Relaxed structures from a DFT study of MoO(OH)I2 adsorbed on Mo(111)

They can include metastable forms and reference structures, such as a clean host or a free molecule. Learned potentials proposed many of the starting structures, and made any amorphous part.

A slab (HI2Mo85O2), relaxed in rev-vdW-DF2 with the first 42 atoms held:
90
Lattice="11.7814 0 0 -5.8907 10.203 0 0 0 25" pbc="T T F"
Mo 9.257 0.486 6
Mo 1.683 1.943 6
Mo 5.891 3.401 6
Mo -1.683 4.859 6
Mo 2.525 6.316 6
Mo 6.732 7.774 6
Mo -0.841 9.231 6
Mo 6.732 0.972 6.909
Mo -0.841 2.429 6.909
Mo 3.366 3.887 6.909
Mo 7.574 5.344 6.909
Mo 0 6.802 6.909
Mo 4.208 8.26 6.909
Mo -3.366 9.717 6.909
Mo 0 0 7.818
Mo 4.208 1.458 7.818
Mo 8.415 2.915 7.818
Mo 0.842 4.373 7.818
Mo 5.049 5.83 7.818
Mo -2.525 7.288 7.818
Mo 1.683 8.745 7.818
Mo 9.257 0.486 8.727
Mo 1.683 1.943 8.727
Mo 5.891 3.401 8.727
Mo -1.683 4.859 8.727
Mo 2.525 6.316 8.727
Mo 6.732 7.774 8.727
Mo -0.841 9.231 8.727
Mo 6.732 0.972 9.636
Mo -0.841 2.429 9.636
Mo 3.366 3.887 9.636
Mo 7.574 5.344 9.636
Mo 0 6.802 9.636
Mo 4.208 8.26 9.636
Mo -3.366 9.717 9.636
Mo 0 0 10.545
Mo 4.208 1.458 10.545
Mo 8.415 2.915 10.545
Mo 0.842 4.373 10.545
Mo 5.049 5.83 10.545
Mo -2.525 7.288 10.545
Mo 1.683 8.745 10.545
Mo 9.261 0.481 11.473
Mo 1.686 1.936 11.468
Mo 5.891 3.393 11.462
Mo -1.689 4.865 11.468
Mo 2.52 6.321 11.467
Mo 6.732 7.781 11.457
Mo -0.842 9.23 11.47
Mo 6.738 0.967 12.386
Mo -0.835 2.425 12.384
Mo 3.359 3.883 12.377
Mo 7.563 5.343 12.361
Mo 0 6.807 12.385
Mo 4.204 8.243 12.396
Mo -3.375 9.717 12.395
Mo 4.204 1.431 13.308
Mo 8.408 2.922 13.29
Mo 0.839 4.378 13.288
Mo 5.042 5.825 13.26
Mo -2.55 7.297 13.313
Mo 1.702 8.745 13.315
Mo 5.883 10.189 13.306
Mo 5.877 3.401 14.228
Mo -1.693 4.88 14.202
Mo 6.725 7.741 14.231
Mo -0.852 9.215 14.25
Mo 9.271 0.494 14.251
Mo 1.708 1.941 14.262
Mo 2.552 6.319 14.26
Mo 6.752 0.977 15.021
Mo -0.854 2.475 15.007
Mo 3.342 3.865 15.006
Mo -0.013 6.805 15.015
Mo 7.547 5.308 15.053
Mo 4.184 8.234 15.143
Mo -3.345 9.731 15.145
Mo 0.829 4.383 15.733
Mo -0.045 0.096 15.79
Mo 4.259 1.496 15.77
Mo 8.413 2.917 15.786
Mo 1.631 8.766 15.774
Mo 4.948 5.685 15.896
Mo -2.479 7.286 15.86
Mo 6.617 7.613 16.743
O 5.085 8.893 16.973
O -3.266 8.821 17.228
I 8.441 5.346 17.781
H -2.8 9.145 18.021
I 4.687 6.12 18.568

A slab (HI2Mo85O2), relaxed in rev-vdW-DF2 with the first 42 atoms held:
90
Lattice="11.7814 0 0 -5.8907 10.203 0 0 0 25" pbc="T T F"
Mo 9.257 0.486 6
Mo 1.683 1.943 6
Mo 5.891 3.401 6
Mo -1.683 4.859 6
Mo 2.525 6.316 6
Mo 6.732 7.774 6
Mo -0.841 9.231 6
Mo 6.732 0.972 6.909
Mo -0.841 2.429 6.909
Mo 3.366 3.887 6.909
Mo 7.574 5.344 6.909
Mo 0 6.802 6.909
Mo 4.208 8.26 6.909
Mo -3.366 9.717 6.909
Mo 0 0 7.818
Mo 4.208 1.458 7.818
Mo 8.415 2.915 7.818
Mo 0.842 4.373 7.818
Mo 5.049 5.83 7.818
Mo -2.525 7.288 7.818
Mo 1.683 8.745 7.818
Mo 9.257 0.486 8.727
Mo 1.683 1.943 8.727
Mo 5.891 3.401 8.727
Mo -1.683 4.859 8.727
Mo 2.525 6.316 8.727
Mo 6.732 7.774 8.727
Mo -0.841 9.231 8.727
Mo 6.732 0.972 9.636
Mo -0.841 2.429 9.636
Mo 3.366 3.887 9.636
Mo 7.574 5.344 9.636
Mo 0 6.802 9.636
Mo 4.208 8.26 9.636
Mo -3.366 9.717 9.636
Mo 0 0 10.545
Mo 4.208 1.458 10.545
Mo 8.415 2.915 10.545
Mo 0.842 4.373 10.545
Mo 5.049 5.83 10.545
Mo -2.525 7.288 10.545
Mo 1.683 8.745 10.545
Mo 9.258 0.485 11.468
Mo 1.683 1.941 11.468
Mo 5.89 3.406 11.463
Mo -1.683 4.863 11.451
Mo 2.527 6.318 11.462
Mo 6.737 7.777 11.465
Mo -0.837 9.229 11.473
Mo 6.733 0.968 12.383
Mo -0.839 2.436 12.404
Mo 3.362 3.879 12.383
Mo 7.578 5.344 12.404
Mo 0.005 6.788 12.38
Mo 4.202 8.257 12.389
Mo -3.369 9.705 12.393
Mo 11.767 0.006 13.29
Mo 4.204 1.455 13.291
Mo 8.413 2.915 13.252
Mo 0.84 4.383 13.268
Mo 5.058 5.833 13.293
Mo -2.503 7.275 13.299
Mo 1.67 8.725 13.303
Mo 5.879 3.387 14.239
Mo 2.507 6.289 14.247
Mo 6.724 7.789 14.245
Mo -0.859 9.209 14.244
Mo 9.236 0.497 14.261
Mo 1.672 1.943 14.257
Mo -1.676 4.859 14.263
Mo 6.716 0.97 15.012
Mo 3.381 3.88 15.01
Mo 7.546 5.332 15.049
Mo 4.197 8.256 15.008
Mo -3.373 9.701 15.014
Mo -0.848 2.439 15.063
Mo 0.045 6.78 15.126
Mo 4.191 1.454 15.736
Mo 5.046 5.84 15.744
Mo 5.869 10.201 15.741
Mo 8.369 2.855 15.833
Mo 1.73 8.78 15.761
Mo 0.931 4.239 15.88
Mo -2.579 7.306 15.903
Mo -1.653 4.994 16.849
O -0.853 6.877 16.92
O -3.093 6.35 17.747
H 7.79 6.003 17.906
I 8.78 3.063 18.51
I 0.633 4.418 18.565

A slab (HI2Mo85O2), relaxed in rev-vdW-DF2 with the first 42 atoms held:
90
Lattice="11.7814 0 0 -5.8907 10.203 0 0 0 25" pbc="T T F"
Mo 9.257 0.486 6
Mo 1.683 1.943 6
Mo 5.891 3.401 6
Mo -1.683 4.859 6
Mo 2.525 6.316 6
Mo 6.732 7.774 6
Mo -0.841 9.231 6
Mo 6.732 0.972 6.909
Mo -0.841 2.429 6.909
Mo 3.366 3.887 6.909
Mo 7.574 5.344 6.909
Mo 0 6.802 6.909
Mo 4.208 8.26 6.909
Mo -3.366 9.717 6.909
Mo 0 0 7.818
Mo 4.208 1.458 7.818
Mo 8.415 2.915 7.818
Mo 0.842 4.373 7.818
Mo 5.049 5.83 7.818
Mo -2.525 7.288 7.818
Mo 1.683 8.745 7.818
Mo 9.257 0.486 8.727
Mo 1.683 1.943 8.727
Mo 5.891 3.401 8.727
Mo -1.683 4.859 8.727
Mo 2.525 6.316 8.727
Mo 6.732 7.774 8.727
Mo -0.841 9.231 8.727
Mo 6.732 0.972 9.636
Mo -0.841 2.429 9.636
Mo 3.366 3.887 9.636
Mo 7.574 5.344 9.636
Mo 0 6.802 9.636
Mo 4.208 8.26 9.636
Mo -3.366 9.717 9.636
Mo 0 0 10.545
Mo 4.208 1.458 10.545
Mo 8.415 2.915 10.545
Mo 0.842 4.373 10.545
Mo 5.049 5.83 10.545
Mo -2.525 7.288 10.545
Mo 1.683 8.745 10.545
Mo 6.734 7.767 11.448
Mo 9.248 0.489 11.464
Mo 1.69 1.944 11.469
Mo 5.888 3.4 11.472
Mo -1.692 4.862 11.466
Mo 2.528 6.317 11.47
Mo -0.847 9.227 11.471
Mo 6.734 0.961 12.386
Mo -0.844 2.429 12.379
Mo 3.365 3.88 12.382
Mo 7.574 5.353 12.366
Mo 0.003 6.795 12.387
Mo 4.211 8.266 12.362
Mo -3.382 9.721 12.396
Mo 11.773 0.007 13.27
Mo 4.196 1.428 13.311
Mo 8.391 2.929 13.306
Mo 0.834 4.36 13.295
Mo 5.055 5.842 13.31
Mo -2.539 7.297 13.305
Mo 1.691 8.743 13.301
Mo 9.274 0.499 14.249
Mo 5.866 3.398 14.21
Mo -1.68 4.834 14.234
Mo 2.551 6.299 14.207
Mo 6.702 7.792 14.222
Mo 1.659 1.898 14.279
Mo -0.856 9.198 14.253
Mo 6.734 0.956 15.021
Mo -0.877 2.451 15.029
Mo 3.366 3.871 15.005
Mo 0.033 6.776 15.013
Mo 7.566 5.336 15.075
Mo 4.185 8.277 15.062
Mo -3.376 9.729 15.147
Mo 0.845 4.368 15.74
Mo 4.249 1.482 15.765
Mo 8.376 2.887 15.802
Mo -2.469 7.266 15.805
Mo 1.678 8.736 15.783
Mo -0.079 0.15 15.896
Mo 5.037 5.751 15.893
Mo 6.612 7.907 16.75
O -3.311 8.653 16.993
I 7.11 4.868 17.823
I 3.833 7.496 17.794
O -5.579 9.751 17.83
H -4.75 10.095 18.217
